Relaxed structures from a DFT study of interstitial H in amorphous In-Ga oxide (In:Ga = 1:5)

They can include metastable forms and reference structures, such as a clean host or a free molecule. Learned potentials proposed many of the starting structures, and made any amorphous part.

A periodic cell (Ga60HIn12O108, charge -1), relaxed in r2SCAN:
181
Lattice="12.9709 0 0 0 12.9709 0 0 0 12.9709" pbc="T T T"
O 5.83 1.763 0.045
O 8.974 10.811 0.127
O 5.79 10.97 0.076
O 7.531 8.237 0.185
Ga 6.538 12.824 0.16
Ga 3.988 1.255 0.338
Ga 0.245 3.037 0.312
O 12.84 6.232 0.331
Ga 11.778 7.754 0.333
O 12.767 9.322 0.347
O 6.248 5.255 0.358
O 2.467 7.538 0.377
Ga 9.062 1.996 0.505
Ga 4.682 6.256 0.539
O 0.151 11.8 0.538
O 10.238 5.48 0.625
O 2.958 12.816 0.747
Ga 1.207 0.297 0.779
O 1.671 4.192 0.766
O 8 3.379 1.067
H 9.99 8.916 1.063
In 5.919 3.41 1.468
O 11.953 3.657 1.523
Ga 5.007 10.996 1.732
O 0.451 1.63 1.799
O 3.875 2.331 1.881
Ga 11.929 5.491 1.903
Ga 0.031 10.463 1.929
Ga 9.607 10.515 1.859
O 5.573 12.771 1.855
O 9.959 1.744 2.103
In 8.934 4.888 2.142
O 4.307 4.956 2.129
O 5.018 7.426 2.069
Ga 2.79 3.8 2.202
O 11.361 7.429 2.169
In 2.78 8.227 2.325
In 7.024 8.291 2.275
O 3.49 10.204 2.454
Ga 11.789 2.102 2.588
O 11.293 10.748 2.599
O 8.384 6.807 2.722
O 6.309 10.179 2.808
O 0.917 9.043 2.85
O 8.767 11.987 2.934
O 0.42 6.018 3.062
O 0.976 11.723 3.071
O 9.006 9.36 3.225
O 6.244 2.451 3.274
O 11.458 0.45 3.537
In 4.917 0.912 3.515
O 10.638 5.242 3.46
Ga 9.613 0.552 3.552
Ga 4.778 6.285 3.612
Ga 9.885 7.64 3.576
Ga 12.791 7.736 3.615
O 3.034 6.849 3.837
Ga 2.535 11.074 3.81
Ga 7.347 11.24 3.902
O 2.147 3.921 3.961
O 7.797 4.549 3.96
Ga 0.058 12.859 4.219
O 12.122 2.874 4.274
O 3.586 12.47 4.331
O 1.298 1.179 4.543
Ga 1.599 5.734 4.545
O 6.276 7.432 4.508
O 11.35 8.421 4.535
Ga 7.313 2.944 4.648
In 10.722 10.422 4.611
O 8.747 1.714 4.725
O 6.401 12.668 4.698
Ga 11.316 4.38 4.902
Ga 7.572 6.121 4.906
O 5.056 5.127 5.034
O 3.93 2.04 5.056
Ga 0.852 2.9 5.084
O 0.752 7.262 5.249
O 9.152 7.059 5.281
O 7.71 10.306 5.44
Ga 3.856 3.789 5.505
O 2.144 10.304 5.459
O 12.281 11.716 5.508
Ga 2.838 0.64 5.673
O 0.04 4.758 5.674
O 9.592 12.39 5.675
O 2.603 5.159 6.164
Ga 8.145 0.83 6.286
O 6.762 2.243 6.301
In 6.607 8.797 6.324
O 5.154 10.358 6.45
Ga 5.731 12.121 6.352
O 10.349 4.213 6.511
O 10.2 9.882 6.538
O 7.755 5.452 6.649
Ga 1.386 8.243 6.616
O 3.224 8.175 6.745
O 1.597 12.748 6.711
O 1.597 2.579 6.815
Ga 3.438 10.018 6.819
Ga 0.765 11.098 6.838
Ga 9.556 6.033 6.885
O 12.944 9.391 6.9
Ga 11.084 12.602 6.857
O 4.253 0.024 7.003
O 11.668 1.425 6.996
In 4.199 6.314 6.962
O 11.305 6.759 7.011
Ga 8.683 10.962 6.981
Ga 12.836 5.773 7.236
Ga 11.303 8.597 7.215
O 7.318 12.437 7.295
O 4.433 3.775 7.353
Ga 10.464 2.685 7.588
O 5.863 7.341 7.58
O 9.018 1.506 7.803
Ga 5.926 2.83 7.874
In 0.578 1.041 8.019
O 0.934 7.086 8.037
O 7.731 9.705 8.009
O 2.16 10.383 8.088
O 12.503 11.998 8.068
In 2.335 4.033 8.156
O 9.885 11.907 8.267
O 0.141 4.557 8.589
In 7.155 6.07 8.613
O 9.15 6.67 8.654
Ga 3.959 0.213 8.828
O 7.146 3.928 8.784
O 3.354 5.798 8.851
O 5.234 1.574 9.118
O 11.066 8.808 9.072
Ga 8.861 0.265 9.322
O 2.312 0.862 9.287
O 10.322 3.126 9.4
In 11.507 10.838 9.446
Ga 2.066 6.908 9.503
O 3.981 11.551 9.694
Ga 8.501 3.235 9.85
Ga 7.674 10.063 9.776
O 12.886 1.763 9.85
Ga 2.395 10.419 9.973
Ga 10.146 7.478 10.085
O 2.259 3.591 10.189
O 2.644 8.469 10.225
O 7.758 1.609 10.281
Ga 12.696 5.033 10.333
O 8.265 11.718 10.364
O 0.598 10.699 10.477
O 10.275 0.463 10.606
O 10.998 5.766 10.574
O 6.604 6.5 10.603
O 6.049 9.691 10.597
Ga 1.693 1.853 10.726
Ga 11.297 2.064 10.737
O 8.522 8.677 10.722
Ga 5.952 1.695 10.888
O 1.109 6.141 10.908
O 5.577 3.634 11.028
O 8.522 4.484 11.222
Ga 3.74 3.856 11.277
Ga 4.958 11.109 11.305
O 11.02 11.027 11.441
O 5.675 12.874 11.417
O 12.344 3.767 11.646
Ga 6.788 4.96 11.605
Ga 6.548 8.135 11.56
O 3.44 2.057 11.751
O 3.272 10.338 11.811
Ga 9.451 12.121 11.813
O 10.638 8.022 11.883
Ga 10.357 4.613 11.999
Ga 3.301 8.519 11.96
Ga 12.732 10.703 12.092
O 10.212 2.672 12.201
O 0.813 1.503 12.313
O 3.491 5.364 12.293
O 4.904 7.761 12.354
Ga 9.16 8.963 12.56
Ga 1.626 5.897 12.744
O 8.352 0.363 12.939

A periodic cell (Ga60HIn12O108, charge -1), relaxed in HSE06:
181
Lattice="12.9709 0 0 0 12.9709 0 0 0 12.9709" pbc="T T T"
O 5.819 1.77 0.048
O 9.016 10.815 0.134
O 5.785 10.997 0.077
O 7.518 8.253 0.182
Ga 6.524 12.844 0.161
Ga 3.977 1.273 0.338
Ga 0.247 3.04 0.312
O 6.237 5.222 0.338
O 12.84 6.241 0.338
Ga 11.768 7.752 0.339
O 2.477 7.539 0.377
O 12.737 9.329 0.35
Ga 9.067 1.998 0.507
Ga 4.69 6.239 0.538
O 0.171 11.789 0.539
O 10.233 5.462 0.63
O 2.95 12.834 0.732
Ga 1.202 0.302 0.758
O 1.669 4.197 0.773
O 8.011 3.366 1.117
H 9.962 8.896 1.087
In 5.926 3.397 1.471
O 11.962 3.652 1.522
Ga 5.024 10.999 1.739
O 0.443 1.619 1.787
O 3.874 2.338 1.881
Ga 11.925 5.483 1.903
Ga 0.028 10.463 1.931
Ga 9.613 10.523 1.876
O 5.567 12.776 1.862
O 9.985 1.71 2.082
O 4.319 4.952 2.128
O 5.035 7.412 2.064
Ga 2.798 3.807 2.201
In 8.935 4.898 2.153
O 11.351 7.418 2.17
In 2.784 8.234 2.316
In 7.02 8.281 2.266
O 3.51 10.199 2.47
Ga 11.799 2.101 2.592
O 11.297 10.757 2.611
O 8.388 6.818 2.713
O 0.92 9.032 2.824
O 6.334 10.17 2.791
O 8.765 11.986 2.942
O 0.406 6.011 3.067
O 0.969 11.706 3.09
O 9.025 9.374 3.247
O 6.22 2.461 3.287
O 10.639 5.208 3.448
Ga 9.618 0.549 3.537
In 4.917 0.91 3.522
O 11.459 0.466 3.567
Ga 4.779 6.284 3.609
Ga 9.887 7.655 3.57
Ga 12.796 7.731 3.602
O 3.033 6.844 3.805
Ga 2.538 11.075 3.81
Ga 7.355 11.225 3.908
O 2.147 3.925 3.957
O 7.792 4.551 3.967
Ga 0.056 12.853 4.226
O 12.142 2.882 4.273
O 3.577 12.479 4.321
Ga 1.599 5.737 4.539
O 6.285 7.426 4.518
O 11.363 8.422 4.517
O 1.293 1.171 4.558
Ga 7.316 2.939 4.641
In 10.749 10.409 4.621
O 8.731 1.691 4.71
O 6.381 12.641 4.688
Ga 11.329 4.38 4.9
Ga 7.583 6.123 4.912
O 5.038 5.139 5.039
O 3.918 2.041 5.06
Ga 0.865 2.9 5.08
O 0.771 7.276 5.228
O 9.18 7.029 5.261
Ga 3.857 3.79 5.509
O 2.15 10.316 5.463
O 7.695 10.295 5.45
O 12.279 11.716 5.519
Ga 2.838 0.631 5.67
O 0.039 4.777 5.675
O 9.589 12.381 5.696
O 2.603 5.159 6.158
Ga 8.155 0.827 6.288
O 6.776 2.249 6.302
In 6.591 8.803 6.339
Ga 5.733 12.114 6.351
O 10.366 4.214 6.513
O 10.2 9.87 6.535
O 5.148 10.354 6.464
Ga 1.382 8.242 6.609
O 7.778 5.469 6.655
O 3.22 8.176 6.734
O 1.596 12.755 6.721
O 1.573 2.596 6.824
Ga 3.433 10.014 6.818
Ga 9.572 6.039 6.883
O 12.951 9.395 6.9
Ga 0.771 11.102 6.851
Ga 11.084 12.597 6.866
O 4.251 0.009 7.001
O 11.666 1.416 7.013
In 4.186 6.319 6.959
O 11.31 6.774 7.025
Ga 8.688 10.96 6.976
Ga 12.832 5.775 7.24
Ga 11.312 8.608 7.237
O 7.319 12.436 7.279
O 4.428 3.771 7.351
Ga 10.467 2.685 7.587
O 5.866 7.32 7.562
O 9.027 1.5 7.8
Ga 5.923 2.834 7.868
In 0.577 1.046 8.019
O 0.932 7.091 8.028
O 7.727 9.716 8.012
In 2.332 4.038 8.149
O 2.167 10.381 8.092
O 12.506 11.993 8.073
O 9.893 11.901 8.274
O 0.144 4.58 8.601
In 7.169 6.076 8.605
O 9.156 6.681 8.655
Ga 3.947 0.211 8.821
O 7.142 3.937 8.778
O 3.334 5.805 8.832
O 5.228 1.57 9.103
O 11.072 8.821 9.087
Ga 8.872 0.264 9.322
O 2.306 0.867 9.286
O 10.312 3.126 9.394
Ga 2.05 6.906 9.5
In 11.518 10.844 9.453
O 3.969 11.561 9.707
O 12.88 1.763 9.845
Ga 8.493 3.233 9.842
Ga 7.677 10.069 9.779
Ga 2.397 10.411 9.979
Ga 10.142 7.489 10.093
O 2.271 3.586 10.169
O 2.638 8.457 10.227
O 7.749 1.609 10.258
Ga 12.684 5.04 10.342
O 8.272 11.721 10.363
O 0.605 10.687 10.488
O 10.262 0.48 10.615
O 10.988 5.771 10.587
O 6.619 6.5 10.592
O 6.056 9.699 10.605
Ga 1.686 1.861 10.717
Ga 11.293 2.074 10.733
O 8.522 8.685 10.726
Ga 5.949 1.691 10.866
O 1.108 6.134 10.912
O 5.566 3.624 11.011
O 8.506 4.467 11.223
Ga 3.733 3.855 11.275
Ga 4.957 11.116 11.306
O 11.036 11.061 11.429
O 5.666 12.888 11.418
O 12.339 3.765 11.643
Ga 6.773 4.952 11.583
Ga 6.548 8.133 11.554
O 3.421 2.072 11.759
O 3.287 10.318 11.803
Ga 9.448 12.129 11.813
O 10.623 8.022 11.895
Ga 10.341 4.612 11.999
Ga 3.312 8.503 11.951
Ga 12.729 10.703 12.096
O 10.205 2.679 12.197
O 0.807 1.514 12.305
O 3.485 5.355 12.299
O 4.908 7.734 12.339
Ga 9.152 8.968 12.57
Ga 1.623 5.901 12.75
O 8.341 0.369 12.939

A periodic cell (Ga60HIn12O108, charge +1), relaxed in r2SCAN:
181
Lattice="12.9709 0 0 0 12.9709 0 0 0 12.9709" pbc="T T T"
O 5.862 1.732 0.037
O 8.393 0.173 0.065
O 7.565 8.217 0.082
O 5.834 10.914 0.067
Ga 6.527 12.775 0.148
O 9.219 10.625 0.165
Ga 4.003 1.224 0.374
O 6.289 5.261 0.379
O 12.846 6.249 0.437
O 2.421 7.561 0.399
O 12.964 9.405 0.377
Ga 0.294 3.035 0.491
O 0.016 11.901 0.521
Ga 4.697 6.229 0.575
Ga 11.986 7.868 0.561
Ga 9.026 1.82 0.672
O 10.195 5.439 0.73
O 2.885 12.828 0.697
Ga 1.156 0.33 0.776
O 1.674 4.223 0.856
O 8.03 3.332 1.006
In 5.952 3.394 1.471
O 11.908 3.654 1.546
Ga 4.975 10.976 1.695
O 5.46 12.776 1.786
O 0.438 1.63 1.88
O 3.9 2.331 1.901
Ga 0.062 10.543 1.935
Ga 9.548 10.727 1.949
Ga 11.865 5.501 1.977
O 5.006 7.445 2.057
In 8.877 4.829 2.22
O 4.353 4.954 2.166
In 7.013 8.304 2.199
O 9.857 1.791 2.32
Ga 2.84 3.814 2.261
O 11.31 7.498 2.276
In 2.706 8.258 2.342
O 3.448 10.22 2.428
Ga 11.722 2.09 2.626
O 11.282 10.687 2.579
O 8.297 6.759 2.778
O 8.921 9.254 2.84
O 6.276 10.197 2.788
O 0.843 9.066 2.919
O 1.016 11.78 3.029
O 8.733 12.05 3.002
O 0.33 6.046 3.148
O 6.32 2.377 3.243
O 11.48 0.373 3.471
In 4.899 0.935 3.502
O 10.598 5.204 3.507
Ga 4.752 6.339 3.63
Ga 9.809 7.717 3.564
Ga 12.743 7.764 3.735
Ga 9.64 0.554 3.806
O 2.982 6.856 3.814
Ga 2.568 11.126 3.805
O 7.679 4.541 3.941
Ga 7.268 11.265 3.903
O 2.145 3.952 3.994
Ga 0.137 12.97 4.164
O 12.11 2.819 4.315
O 3.592 12.523 4.35
O 6.216 7.486 4.51
O 1.362 1.241 4.593
Ga 1.576 5.751 4.572
O 11.285 8.508 4.634
In 10.933 10.616 4.625
Ga 7.252 2.955 4.69
O 6.359 12.688 4.68
Ga 7.514 6.161 4.825
O 8.733 1.795 4.875
Ga 11.309 4.336 4.928
O 3.969 2.094 5.079
Ga 0.851 2.935 5.147
O 5.005 5.189 5.067
O 9.073 7.149 5.261
O 0.705 7.25 5.352
O 7.782 10.293 5.366
Ga 3.832 3.832 5.547
O 2.2 10.379 5.451
O 12.429 11.848 5.507
O 9.739 12.478 5.568
Ga 2.892 0.694 5.723
O 0.023 4.732 5.7
O 2.564 5.196 6.201
In 6.638 8.806 6.29
Ga 5.735 12.163 6.348
Ga 8.094 0.981 6.421
O 6.685 2.281 6.359
O 10.32 4.212 6.521
O 7.701 5.42 6.55
O 10.259 10.047 6.469
O 5.204 10.389 6.457
O 3.241 8.201 6.683
Ga 1.408 8.291 6.673
Ga 9.507 6.006 6.761
O 0.002 9.467 6.781
Ga 3.484 10.034 6.8
Ga 0.843 11.163 6.819
O 1.703 12.802 6.81
O 1.608 2.622 6.879
O 11.257 6.77 6.943
Ga 11.327 8.626 6.887
Ga 8.707 11.005 6.921
Ga 11.137 12.681 6.867
O 4.312 0.095 7.045
In 4.184 6.35 6.973
O 11.705 1.492 7.055
Ga 12.829 5.849 7.208
O 7.368 12.451 7.239
O 4.416 3.844 7.403
O 5.858 7.384 7.588
Ga 10.505 2.738 7.655
O 9.025 1.582 7.903
Ga 5.863 2.857 7.938
O 7.798 9.72 7.961
In 0.623 1.075 8.085
O 0.901 7.152 8.079
O 2.177 10.336 8.07
O 12.545 12.049 8.051
In 2.304 4.102 8.198
O 9.892 11.978 8.222
In 7.081 6.015 8.534
O 9.063 6.619 8.492
O 0.059 4.648 8.609
O 7.154 3.92 8.818
O 11.092 8.899 8.8
Ga 3.967 0.214 8.871
O 3.327 5.861 8.874
O 5.228 1.593 9.185
Ga 8.909 0.265 9.37
O 2.323 0.827 9.395
In 11.559 10.845 9.368
O 10.351 3.164 9.471
Ga 2.02 6.929 9.55
Ga 10.024 7.671 9.613
Ga 7.719 10.069 9.725
O 4.032 11.507 9.66
O 12.919 1.843 9.902
Ga 8.516 3.208 9.854
Ga 2.423 10.422 9.96
O 2.295 3.62 10.217
O 7.792 1.589 10.345
Ga 12.595 5.145 10.324
O 2.606 8.483 10.268
O 8.313 11.69 10.39
O 11.093 6.344 10.484
O 0.635 10.737 10.461
O 10.33 0.43 10.625
O 6.732 6.474 10.601
O 8.764 8.726 10.575
O 6.139 9.646 10.586
Ga 1.726 1.899 10.781
Ga 11.322 2.054 10.792
Ga 5.979 1.694 10.938
O 1.076 6.128 10.963
O 5.625 3.651 11.075
Ga 3.781 3.871 11.31
O 8.634 4.403 11.295
Ga 4.997 11.076 11.284
H 11.105 6.838 11.363
O 11.057 10.95 11.365
O 5.694 12.841 11.407
Ga 6.461 8.07 11.543
O 12.045 3.935 11.604
Ga 6.885 4.945 11.644
O 3.439 2.092 11.82
O 3.317 10.346 11.815
Ga 9.535 12.045 11.811
Ga 3.263 8.532 11.998
Ga 12.767 10.75 12.071
Ga 10.277 4.277 12.334
O 4.863 7.723 12.347
O 10.701 8.017 12.296
O 0.756 1.625 12.353
O 10.287 2.401 12.415
O 3.484 5.356 12.352
Ga 9.156 8.895 12.421
Ga 1.626 5.897 12.789

A periodic cell (Ga60HIn12O108, charge +1), relaxed in HSE06:
181
Lattice="12.9709 0 0 0 12.9709 0 0 0 12.9709" pbc="T T T"
O 5.854 1.741 0.038
O 8.381 0.182 0.063
O 7.553 8.239 0.064
O 5.819 10.937 0.066
O 9.241 10.638 0.165
Ga 6.517 12.787 0.151
Ga 4.002 1.242 0.376
O 6.28 5.233 0.353
O 12.853 6.233 0.447
O 2.424 7.565 0.399
O 12.915 9.389 0.38
O 0.046 11.869 0.522
Ga 0.398 2.979 0.616
Ga 4.711 6.218 0.577
Ga 11.965 7.836 0.565
Ga 9.033 1.816 0.685
O 10.211 5.396 0.745
O 2.906 12.832 0.696
Ga 1.173 0.296 0.775
O 1.71 4.232 0.911
O 8.041 3.322 1.054
In 5.969 3.384 1.473
O 11.951 3.614 1.548
Ga 4.983 10.982 1.701
O 5.472 12.778 1.8
O 0.455 1.561 1.927
O 3.908 2.332 1.91
Ga 0.053 10.522 1.939
Ga 11.87 5.465 1.976
Ga 9.553 10.727 1.953
O 5.026 7.435 2.052
In 8.881 4.837 2.231
O 4.401 4.949 2.182
In 7.021 8.3 2.175
O 9.872 1.747 2.323
Ga 2.893 3.831 2.297
O 11.306 7.466 2.278
In 2.712 8.26 2.334
O 3.463 10.213 2.443
Ga 11.719 2.07 2.644
O 11.281 10.697 2.594
O 8.291 6.758 2.768
O 8.919 9.24 2.801
O 6.285 10.184 2.771
O 0.845 9.043 2.898
O 1.013 11.754 3.041
O 8.724 12.035 3.003
O 0.32 6.027 3.159
O 6.297 2.389 3.257
O 11.486 0.368 3.5
In 4.899 0.936 3.509
O 10.608 5.144 3.485
Ga 9.814 7.731 3.546
Ga 4.765 6.349 3.639
Ga 12.743 7.748 3.723
Ga 9.642 0.521 3.814
O 2.985 6.845 3.78
Ga 2.575 11.125 3.807
Ga 7.262 11.25 3.899
O 2.162 3.951 4.011
O 7.687 4.539 3.952
Ga 0.153 12.969 4.159
O 12.128 2.81 4.322
O 3.58 12.535 4.34
O 6.225 7.477 4.525
O 1.362 1.236 4.628
Ga 1.582 5.751 4.569
O 11.297 8.518 4.602
In 10.989 10.614 4.644
Ga 7.256 2.951 4.684
O 6.334 12.66 4.671
Ga 7.533 6.165 4.822
O 8.708 1.754 4.871
Ga 11.321 4.324 4.924
O 3.963 2.095 5.093
O 4.98 5.204 5.084
Ga 0.86 2.936 5.164
O 9.113 7.114 5.223
O 0.713 7.249 5.341
O 7.758 10.278 5.365
O 2.209 10.395 5.458
O 12.453 11.859 5.518
Ga 3.824 3.836 5.56
O 9.769 12.44 5.554
Ga 2.898 0.685 5.73
O 0.022 4.737 5.696
O 2.554 5.201 6.207
In 6.616 8.811 6.301
Ga 5.732 12.147 6.345
Ga 8.061 0.99 6.427
O 6.683 2.305 6.363
O 10.245 10.015 6.444
O 10.328 4.216 6.511
O 5.194 10.381 6.473
O 7.723 5.446 6.551
O 3.236 8.2 6.662
Ga 1.406 8.296 6.658
Ga 9.525 6.019 6.75
O 0.01 9.479 6.755
Ga 3.477 10.027 6.805
Ga 0.856 11.175 6.832
O 1.719 12.812 6.843
O 1.582 2.639 6.904
Ga 11.342 8.641 6.911
Ga 8.715 10.998 6.9
Ga 11.142 12.685 6.865
O 4.318 0.081 7.048
In 4.167 6.353 6.977
O 11.268 6.79 6.95
O 11.702 1.489 7.072
Ga 12.839 5.864 7.192
O 7.37 12.441 7.21
O 4.398 3.846 7.41
Ga 10.489 2.735 7.635
O 5.852 7.369 7.575
O 9.022 1.567 7.884
Ga 5.848 2.87 7.942
O 7.787 9.736 7.956
In 0.622 1.082 8.1
O 0.897 7.175 8.069
O 2.179 10.328 8.076
O 12.549 12.053 8.054
In 2.293 4.112 8.205
O 9.899 11.975 8.209
In 7.098 6.031 8.517
O 9.061 6.669 8.464
O 0.07 4.689 8.606
O 7.142 3.94 8.811
O 11.1 8.942 8.801
Ga 3.951 0.217 8.868
O 3.302 5.873 8.863
O 5.218 1.594 9.175
Ga 8.924 0.272 9.36
O 2.32 0.842 9.407
O 10.317 3.156 9.438
In 11.563 10.876 9.377
Ga 1.997 6.933 9.548
Ga 10.015 7.715 9.59
Ga 7.713 10.089 9.718
O 4.012 11.519 9.674
Ga 8.498 3.212 9.844
O 12.918 1.825 9.926
Ga 2.418 10.414 9.969
O 2.304 3.618 10.213
O 7.777 1.593 10.316
Ga 12.561 5.19 10.306
O 2.597 8.476 10.273
O 8.319 11.704 10.378
O 11.098 6.424 10.454
O 0.633 10.725 10.473
O 10.32 0.454 10.623
O 6.739 6.484 10.583
O 8.772 8.761 10.566
O 6.141 9.66 10.588
Ga 1.718 1.911 10.791
Ga 11.309 2.095 10.784
Ga 5.975 1.692 10.923
O 1.067 6.124 10.966
O 5.611 3.647 11.057
Ga 3.775 3.873 11.313
O 8.612 4.394 11.293
H 11.073 6.888 11.347
Ga 4.988 11.086 11.286
O 11.061 10.982 11.36
O 5.683 12.853 11.412
O 11.947 3.959 11.506
Ga 6.452 8.075 11.53
Ga 6.865 4.947 11.614
O 3.425 2.109 11.836
O 3.324 10.328 11.81
Ga 9.527 12.066 11.806
Ga 3.267 8.518 11.992
Ga 12.756 10.73 12.075
Ga 10.254 4.268 12.326
O 4.862 7.702 12.332
O 10.666 7.997 12.322
O 0.78 1.638 12.39
O 10.271 2.4 12.42
O 3.478 5.348 12.37
Ga 9.147 8.916 12.414
Ga 1.626 5.898 12.794

A periodic cell (Ga60HIn12O108, charge +1), relaxed in r2SCAN:
181
Lattice="12.9709 0 0 0 12.9709 0 0 0 12.9709" pbc="T T T"
O 5.823 1.735 0.038
O 8.409 0.234 0.06
O 5.818 10.95 0.087
O 7.525 8.23 0.151
O 9.201 10.66 0.25
Ga 6.529 12.813 0.17
Ga 0.223 3.062 0.345
O 6.226 5.26 0.349
O 12.826 6.229 0.325
Ga 11.867 7.788 0.333
Ga 3.969 1.241 0.356
O 2.418 7.564 0.379
O 12.794 9.371 0.352
Ga 4.664 6.255 0.523
Ga 9.07 1.908 0.573
O 0.053 11.861 0.57
O 10.18 5.39 0.717
Ga 1.168 0.326 0.801
O 1.656 4.208 0.768
O 2.91 12.821 0.753
O 7.961 3.303 1.002
In 5.905 3.417 1.45
H 8.808 6.722 1.432
O 11.951 3.683 1.575
Ga 4.973 11.003 1.721
O 0.441 1.657 1.843
O 5.522 12.783 1.841
O 3.868 2.34 1.887
Ga 11.91 5.527 1.901
Ga 0.009 10.505 1.947
O 4.989 7.445 2.029
Ga 9.551 10.658 2.046
O 4.296 4.96 2.123
O 11.3 7.47 2.112
Ga 2.772 3.81 2.205
O 9.859 1.934 2.306
In 9.095 4.463 2.289
O 8.452 6.628 2.338
In 2.741 8.252 2.325
In 6.965 8.298 2.281
O 3.459 10.224 2.455
Ga 11.774 2.137 2.635
O 11.268 10.686 2.697
O 8.901 9.123 2.825
O 6.262 10.211 2.831
O 0.876 9.076 2.869
O 8.712 12.053 2.988
O 0.391 6.068 3.056
O 0.982 11.755 3.058
O 6.252 2.443 3.257
O 11.47 0.426 3.456
In 4.858 0.954 3.491
O 10.667 5.262 3.511
Ga 9.865 7.588 3.512
Ga 4.767 6.283 3.566
Ga 12.769 7.759 3.629
Ga 9.651 0.526 3.777
O 3.04 6.869 3.825
Ga 2.539 11.112 3.821
O 2.116 3.967 3.944
Ga 7.243 11.318 3.913
O 7.829 4.51 3.996
Ga 0.105 12.946 4.172
O 12.12 2.856 4.342
O 6.337 7.42 4.367
O 3.569 12.518 4.356
Ga 1.607 5.771 4.534
O 11.278 8.398 4.499
O 1.34 1.23 4.572
Ga 7.259 2.92 4.669
O 6.337 12.727 4.698
In 11.014 10.436 4.782
O 8.716 1.717 4.863
Ga 11.358 4.393 4.951
O 5.175 5.148 4.997
Ga 7.41 6.008 5.002
O 3.948 2.109 5.08
Ga 0.889 2.948 5.104
O 9.039 6.987 5.134
O 0.76 7.305 5.239
O 7.811 10.299 5.34
O 2.162 10.346 5.475
O 12.42 11.831 5.531
Ga 3.939 3.851 5.552
O 9.766 12.355 5.582
Ga 2.865 0.701 5.714
O 0.08 4.799 5.688
O 2.669 5.208 6.134
In 6.656 8.845 6.267
Ga 8.061 0.988 6.444
O 6.7 2.323 6.367
O 5.185 10.393 6.42
Ga 5.716 12.173 6.355
O 10.383 4.258 6.553
Ga 1.389 8.317 6.586
O 10.227 9.862 6.602
O 7.782 5.414 6.698
O 3.23 8.224 6.741
O 1.616 2.636 6.847
Ga 9.559 6.075 6.828
O 12.921 9.463 6.818
Ga 3.469 10.056 6.828
O 1.665 12.812 6.79
Ga 8.729 11.002 6.917
Ga 0.821 11.167 6.866
Ga 11.126 12.685 6.882
O 4.28 0.085 7.038
O 11.687 1.493 7.04
In 4.181 6.387 7.034
O 11.296 6.81 6.953
Ga 12.827 5.829 7.236
O 7.355 12.45 7.236
Ga 11.346 8.613 7.33
O 4.456 3.885 7.408
O 5.933 7.349 7.49
Ga 10.503 2.752 7.661
O 9.037 1.568 7.898
Ga 5.899 2.904 7.97
O 0.896 7.174 8.02
O 7.733 9.774 7.953
In 0.609 1.099 8.057
O 2.167 10.392 8.092
O 12.519 12.044 8.078
In 2.319 4.096 8.18
O 9.887 11.965 8.246
O 0.114 4.627 8.605
In 7.196 6.101 8.627
O 9.178 6.739 8.605
Ga 3.96 0.236 8.863
O 7.162 3.959 8.853
O 3.296 5.873 8.875
O 5.238 1.6 9.163
O 11.158 8.816 9.172
Ga 8.908 0.272 9.396
O 2.315 0.856 9.353
O 10.349 3.154 9.478
Ga 1.993 6.977 9.513
In 11.526 10.898 9.453
Ga 7.684 10.08 9.725
O 4.012 11.549 9.684
O 12.897 1.817 9.877
Ga 8.518 3.227 9.888
Ga 2.404 10.467 9.982
Ga 10.143 7.495 10.101
O 2.265 3.609 10.199
O 2.594 8.52 10.245
O 7.786 1.598 10.343
Ga 12.646 5.075 10.351
O 8.325 11.684 10.413
O 0.615 10.784 10.491
O 10.965 5.84 10.642
O 6.63 6.503 10.608
O 8.584 8.695 10.634
O 6.087 9.688 10.588
O 10.326 0.442 10.656
Ga 1.692 1.877 10.765
Ga 11.324 2.067 10.806
Ga 5.967 1.695 10.928
O 1.068 6.177 10.916
O 5.578 3.635 11.053
Ga 3.74 3.861 11.294
O 8.546 4.474 11.261
Ga 4.98 11.105 11.303
O 11.028 10.988 11.441
O 5.721 12.85 11.407
Ga 6.474 8.119 11.549
Ga 6.806 4.95 11.617
O 12.283 3.814 11.676
O 3.413 2.077 11.793
O 3.291 10.37 11.824
Ga 9.514 12.077 11.86
Ga 3.252 8.55 11.977
Ga 10.345 4.59 12.059
O 10.539 8.012 12.079
Ga 12.753 10.759 12.101
O 0.76 1.535 12.337
O 10.239 2.608 12.3
O 3.469 5.379 12.292
O 4.856 7.765 12.335
Ga 9.058 8.995 12.436
Ga 1.622 5.902 12.738
